Relaxed surfaces of La2Pt2In (P4/mbm)

Miller indices refer to the conventional cell with roughly a = 7.9 Å, c = 4.0 Å. A slab's termination, or an adsorbate's site, needn't be the most stable one. Unless it was free, the lattice is the bulk crystal's, which may come from another functional.

A (201) slab (8 In, 16 La and 16 Pt atoms), relaxed in r2SCAN:
40
Lattice="7.9404 0 0 0 11.1747 0 0 0 25.4752" pbc="T T F"
Pt 5.244 4.894 8.149
Pt 6.667 10.482 8.149
La 5.283 1.891 8.16
La 6.628 7.479 8.16
In 0.024 4.23 8.742
In 3.946 9.818 8.742
La 1.311 0.941 8.987
La 2.659 6.528 8.987
Pt 2.903 3.425 9.195
Pt 1.067 9.012 9.195
Pt 6.886 2.091 10.508
Pt 5.025 7.678 10.508
La 5.296 4.542 10.998
La 6.615 10.129 10.998
In 3.969 1.243 11.208
In 0.001 6.831 11.208
La 1.471 3.66 11.805
La 2.499 9.248 11.805
Pt 1.032 0.633 11.981
Pt 2.938 6.221 11.981
Pt 6.908 4.789 13.494
Pt 5.002 10.377 13.494
La 6.469 1.763 13.67
La 5.441 7.35 13.67
In 3.972 4.18 14.267
In 7.939 9.767 14.267
La 2.645 0.881 14.477
La 1.326 6.468 14.477
Pt 1.055 3.332 14.967
Pt 2.915 8.919 14.967
Pt 5.037 1.998 16.281
Pt 6.873 7.585 16.281
La 6.629 4.482 16.489
La 5.281 10.069 16.489
In 7.917 1.192 16.734
In 3.994 6.78 16.734
Pt 2.697 0.529 17.327
La 2.658 3.532 17.315
Pt 1.274 6.116 17.327
La 1.313 9.119 17.315

A (211) slab (16 In, 32 La and 32 Pt atoms), relaxed in r2SCAN:
80
Lattice="11.1747 0 0 5.5325 16.8348 0 0 0 26.1808" pbc="T T F"
In 1.315 0.475 8.195
La 12.236 7.803 8.816
La 14.905 16.204 8.812
Pt 9.272 7.949 8.988
Pt 11.86 16.453 9.023
Pt 4.884 3.976 9.127
La 6.56 6.64 9.136
Pt 7.555 12.364 9.131
La 9.283 15.006 9.076
La 1.843 3.725 9.177
In 9.831 5.133 9.244
La 4.571 12.128 9.186
Pt 10.536 2.2 9.334
In 12.563 13.609 9.29
Pt 6.161 14.837 9.404
Pt 13.111 10.761 9.509
La 7.357 2.546 9.628
Pt 3.354 6.281 9.596
La 10.081 10.926 9.614
In 4.133 1.368 10.185
In 6.941 9.858 10.454
Pt 7.7 4.88 11.266
Pt 10.454 13.231 11.304
Pt 9.006 0.696 11.408
La 3.693 8.65 11.355
Pt 11.763 9.052 11.434
La 0.896 0.196 11.456
In 12.466 6.067 11.732
In 15.224 14.431 11.661
La 9.261 7.539 11.78
La 12.044 15.964 11.781
La 4.581 4.617 11.88
Pt 4.788 11.482 11.947
La 7.3 13.116 11.865
Pt 2.027 3.044 11.989
Pt 6.197 7.279 12.001
Pt 8.984 15.69 11.998
La 10.166 3.456 12.239
La 12.889 11.86 12.304
In 9.614 10.746 13.024
In 6.983 2.307 13.157
La 3.708 1.193 13.877
La 6.431 9.597 13.941
Pt 0.635 1.571 14.234
Pt 10.401 5.774 14.18
Pt 3.396 10.009 14.192
Pt 13.146 14.198 14.183
La 12.016 8.436 14.301
La 14.83 16.771 14.316
La 7.336 5.514 14.4
In 4.131 6.986 14.449
La 10.086 13.924 14.4
In 6.906 15.457 14.52
Pt 4.834 4.001 14.746
La 4.526 12.857 14.725
La 1.73 4.403 14.826
Pt 7.592 12.357 14.773
Pt 8.897 8.173 14.915
Pt 11.676 16.657 14.877
In 9.657 3.195 15.727
In 12.464 11.685 15.995
La 6.516 2.127 16.567
Pt 13.244 6.772 16.585
La 9.24 10.507 16.552
Pt 3.486 2.292 16.672
Pt 6.061 10.853 16.847
Pt 15.969 15.05 16.776
In 6.767 7.92 16.937
In 9.567 16.279 16.891
La 0.852 0.925 16.994
La 10.038 6.413 17.044
La 3.58 9.328 17.004
Pt 9.043 0.689 17.05
Pt 11.714 9.076 17.054
La 12.847 14.882 17.105
Pt 7.325 5.104 17.193
Pt 10.27 13.435 17.158
La 4.361 5.249 17.365
La 7.225 13.684 17.369
In 15.283 12.578 17.986

A (210) slab (12 In, 24 La and 24 Pt atoms), relaxed in r2SCAN:
60
Lattice="3.9314 0 0 0 35.5103 0 0 0 26.2931" pbc="T T F"
In 1.966 33.486 7.854
Pt 1.966 12.82 8.408
Pt 1.966 30.811 8.455
Pt 1.966 8.499 8.634
Pt 1.966 26.318 8.664
La 0 28.492 8.867
La 0 10.682 8.975
La 0 0.644 9.411
La 0 6.599 9.643
La 0 18.497 9.627
La 0 24.384 9.636
In 1.966 3.593 9.722
In 1.966 21.4 9.773
La 0 14.264 10.172
La 0 31.94 10.348
Pt 1.966 34.213 10.635
Pt 1.966 16.47 10.785
Pt 1.966 11.944 11.108
Pt 1.966 29.6 11.051
In 1.966 8.984 11.441
In 1.966 26.736 11.449
Pt 1.966 1.415 11.557
Pt 1.966 5.725 11.638
Pt 1.966 19.258 11.681
Pt 1.966 23.57 11.65
La 0 3.44 12.593
La 0 21.286 12.666
In 1.966 14.204 13.147
La 0 17.109 13.127
In 1.966 31.959 13.147
La 0 34.905 13.095
La 0 11.299 13.166
La 0 29.013 13.198
La 0 7.122 13.627
La 0 24.968 13.7
Pt 1.966 4.838 14.643
Pt 1.966 9.15 14.612
Pt 1.966 22.683 14.655
Pt 1.966 26.994 14.736
In 1.966 1.672 14.844
In 1.966 19.424 14.852
Pt 1.966 16.464 15.185
Pt 1.966 34.318 15.242
Pt 1.966 11.938 15.508
Pt 1.966 29.705 15.658
La 0 31.979 15.945
La 0 14.144 16.121
In 1.966 7.008 16.52
In 1.966 24.815 16.571
La 0 4.024 16.657
La 0 9.911 16.666
La 0 21.809 16.65
La 0 27.765 16.882
La 0 17.726 17.318
La 0 35.427 17.426
Pt 1.966 2.091 17.629
Pt 1.966 19.91 17.659
Pt 1.966 33.108 17.838
Pt 1.966 15.588 17.885
In 1.966 30.433 18.439

A (310) slab (10 In, 20 La and 20 Pt atoms), relaxed in r2SCAN:
50
Lattice="3.9314 0 0 0 25.1096 0 0 0 26.8873" pbc="T T F"
La 0 14.524 8.084
Pt 1.966 22.741 8.192
La 0 10.246 8.313
Pt 1.966 2.313 8.538
In 1.966 5.146 8.497
La 0 24.926 8.501
In 1.966 17.495 8.554
Pt 1.966 7.994 8.676
La 0 20.624 8.742
Pt 1.966 12.36 9.02
Pt 1.966 15.062 10.193
La 0 2.975 10.581
Pt 1.966 19.509 10.594
La 0 7.209 10.654
Pt 1.966 0.484 10.753
In 1.966 22.693 10.922
In 1.966 10.032 11.095
La 0 17.049 11.346
La 0 12.889 11.472
Pt 1.966 4.958 11.628
La 0 20.56 12.899
La 0 24.783 12.864
Pt 1.966 7.605 12.985
In 1.966 2.511 13.444
In 1.966 15.066 13.444
Pt 1.966 18.204 13.378
Pt 1.966 11.928 13.509
Pt 1.966 22.526 13.902
La 0 5.348 14.024
La 0 9.572 13.988
Pt 1.966 0.064 15.26
La 0 17.243 15.415
La 0 13.082 15.541
In 1.966 20.099 15.792
In 1.966 7.438 15.965
Pt 1.966 4.538 16.134
La 0 22.922 16.233
La 0 2.047 16.306
Pt 1.966 10.622 16.293
Pt 1.966 15.069 16.694
Pt 1.966 17.772 17.867
La 0 9.507 18.145
Pt 1.966 22.138 18.211
Pt 1.966 2.709 18.349
In 1.966 12.636 18.333
La 0 5.206 18.387
In 1.966 24.985 18.391
La 0 19.885 18.574
Pt 1.966 7.391 18.696
La 0 15.607 18.803

A (211) slab (8 In, 16 La and 16 Pt atoms), relaxed in r2SCAN with the first 18 atoms held:
40
Lattice="8.8603 0 0 -3.4888 10.6161 0 0 0 25.3213" pbc="T T F"
La 8.353 0.808 11.315
Pt 1.868 5.755 11.43
Pt 5.426 8.347 11.484
La -1.168 6.472 11.716
La 3.05 2.882 11.829
In -0.803 9.985 11.773
Pt 5.317 1.007 12.061
Pt 0.015 3.6 12.116
La 2.39 8.546 12.231
In 4.499 5.846 13.09
La 6.608 3.146 13.95
Pt 7.17 0.07 14.12
Pt 0.123 8.093 14.065
In 0.941 1.708 14.408
La 5.948 8.811 14.351
La 1.306 5.22 14.465
Pt 3.573 3.346 14.696
Pt -1.729 5.938 14.751
In 8.011 1.054 8.098
La -2.287 9.066 8.85
Pt -1.578 6.111 8.982
Pt 3.606 3.346 9.096
La 0.581 4.118 9.104
La 4.745 0.57 9.213
In 0.947 7.665 9.242
Pt 3.503 9.285 9.338
Pt 1.691 1.222 9.367
La 4.154 6.176 9.669
In 6.281 3.51 10.186
La 4.142 0.255 14.842
In 2.788 8.143 15.786
La 4.847 5.529 16.534
Pt -1.749 10.506 16.611
Pt 5.59 2.62 16.707
La 7.673 0.534 16.919
In -0.759 4.034 16.98
La -0.398 7.568 16.986
Pt 5.403 8.357 17.101
Pt 1.731 5.479 17.217
La 2.489 2.54 17.323

A (100) slab (8 In, 16 La and 16 Pt atoms), relaxed in r2SCAN:
40
Lattice="3.9314 0 0 0 15.8807 0 0 0 31.5207" pbc="T T F"
In 1.966 12.227 8.077
Pt 1.966 7.172 9.069
Pt 1.966 14.822 9.091
La 0 9.313 9.171
La 0 1.141 9.339
La 0 5.325 10.252
La 0 13.355 10.637
Pt 1.966 2.87 10.672
Pt 1.966 10.856 10.687
In 1.966 7.931 11.808
In 1.966 0.058 11.897
Pt 1.966 5.069 12.608
Pt 1.966 12.88 12.916
La 0 2.672 13.126
La 0 10.488 13.177
La 0 6.53 14.359
La 0 14.514 14.435
Pt 1.966 1.084 14.712
Pt 1.966 8.973 14.754
In 1.966 3.983 15.765
In 1.966 11.898 15.756
Pt 1.966 6.908 16.766
Pt 1.966 14.796 16.809
La 0 1.367 17.086
La 0 9.351 17.161
La 0 5.393 18.343
La 0 13.209 18.395
Pt 1.966 3.001 18.605
Pt 1.966 10.812 18.913
In 1.966 15.823 19.624
In 1.966 7.95 19.712
Pt 1.966 5.024 20.833
Pt 1.966 13.011 20.848
La 0 2.526 20.883
La 0 10.555 21.269
La 0 14.74 22.181
La 0 6.568 22.35
Pt 1.966 1.059 22.43
Pt 1.966 8.709 22.452
In 1.966 3.654 23.444

A (210) slab (6 In, 12 La and 12 Pt atoms), relaxed in r2SCAN with the first 12 atoms held:
30
Lattice="3.9314 0 0 0 17.7552 0 0 0 25.9044" pbc="T T F"
Pt 1.966 11.966 10.982
In 1.966 8.878 11.371
Pt 1.966 1.387 11.833
Pt 1.966 5.789 11.76
La 0 3.475 12.529
La 0 11.27 13.07
In 1.966 14.204 13.147
La 0 17.138 13.223
La 0 7.178 13.764
Pt 1.966 4.864 14.533
Pt 1.966 9.266 14.46
In 1.966 1.776 14.922
In 1.966 15.83 7.897
Pt 1.966 13.115 8.395
Pt 1.966 8.524 8.627
La 0 10.717 8.87
La 0 0.682 9.553
La 0 6.561 9.66
In 1.966 3.585 9.752
La 0 14.238 10.294
Pt 1.966 16.484 10.717
Pt 1.966 16.485 15.258
Pt 1.966 11.999 15.462
La 0 14.179 16.144
La 0 4.144 16.637
In 1.966 7.112 16.567
La 0 9.991 16.607
La 0 0.032 17.372
Pt 1.966 2.248 17.689
Pt 1.966 15.644 17.939

A (221) slab (10 In, 20 La and 20 Pt atoms), relaxed in r2SCAN with the first 19 atoms held:
50
Lattice="11.1747 0 0 5.5325 9.709 0 0 0 26.4144" pbc="T T F"
In 4.259 2.475 11.294
Pt 7.76 6.066 11.294
In 12.613 7.33 11.294
Pt 6.291 8.593 11.294
La 9.389 8.703 11.74
Pt 6.346 0.441 12.389
La 7.483 3.359 12.437
La 14.976 9.693 12.437
Pt 10.581 2.902 12.484
La 13.07 4.348 13.133
In 1.493 0.867 13.579
Pt 4.994 4.458 13.579
In 9.846 5.722 13.579
Pt 14.699 6.986 13.579
La 6.623 7.096 14.025
La 4.716 1.751 14.721
La 12.21 8.085 14.721
Pt 9.112 8.542 14.674
Pt 7.815 1.294 14.769
Pt 12.136 3.806 7.866
La 3.738 3.202 8.03
La 12.986 6.517 8.03
Pt 4.824 6.05 8.13
La 7.353 7.52 8.661
Pt 3.595 0.481 9.145
In 6.929 4.072 9.144
Pt 10.552 7.74 9.145
In 15.322 8.859 9.144
La 6.608 0.593 9.515
Pt 9.047 2.011 10.043
La 0.977 1.582 10.145
La 10.212 4.92 10.145
Pt 13.394 4.536 10.288
La 4.653 5.951 10.95
La 10.331 2.756 15.345
Pt 2.259 2.89 16.014
In 7.01 4.128 16.032
Pt 11.982 5.386 16.014
In 15.411 8.901 16.032
La 3.882 5.503 16.347
Pt 6.377 6.953 16.799
La 1.929 0.103 16.947
La 9.398 6.479 16.947
Pt 10.661 9.442 17.166
La 7.565 1.149 17.698
Pt 10.627 1.29 17.821
Pt 9.204 3.74 17.821
In 4.295 2.363 17.983
In 12.533 7.416 17.983
La 12.148 3.812 18.481
